Relaxed point defects in TiPtAl5 (P4/mmm)

Each is one defect in a periodic cell, named by the atoms that it adds and removes. Nearby atoms may have rearranged, and its site needn't be the most stable one. Unless it was free, the lattice is the bulk crystal's, which may come from another functional.

One interstitial He atom (Al10HePt2Ti2), relaxed in r2SCAN with the lattice free:
15
Lattice="-4.2282 -4.2282 0 -8.4563 0 0 21.1408 0 -6.4906" pbc="T T T"
Ti 12.677 -0.084 -6.474
Ti 16.905 -0.084 -6.474
Al 10.563 -2.198 -6.437
Al 8.383 -2.198 -4.641
Al 12.742 -2.198 -4.641
Al 14.791 -0.149 -4.641
Al 10.563 -0.018 -4.641
He 2.106 -2.198 -3.228
Pt 4.221 -0.084 -3.228
Pt 8.449 -0.084 -3.228
Al -4.17 -2.198 -1.815
Al -0.073 -2.198 -1.815
Al -2.122 -0.149 -1.815
Al 2.106 -0.018 -1.815
Al -6.35 -2.198 -0.02
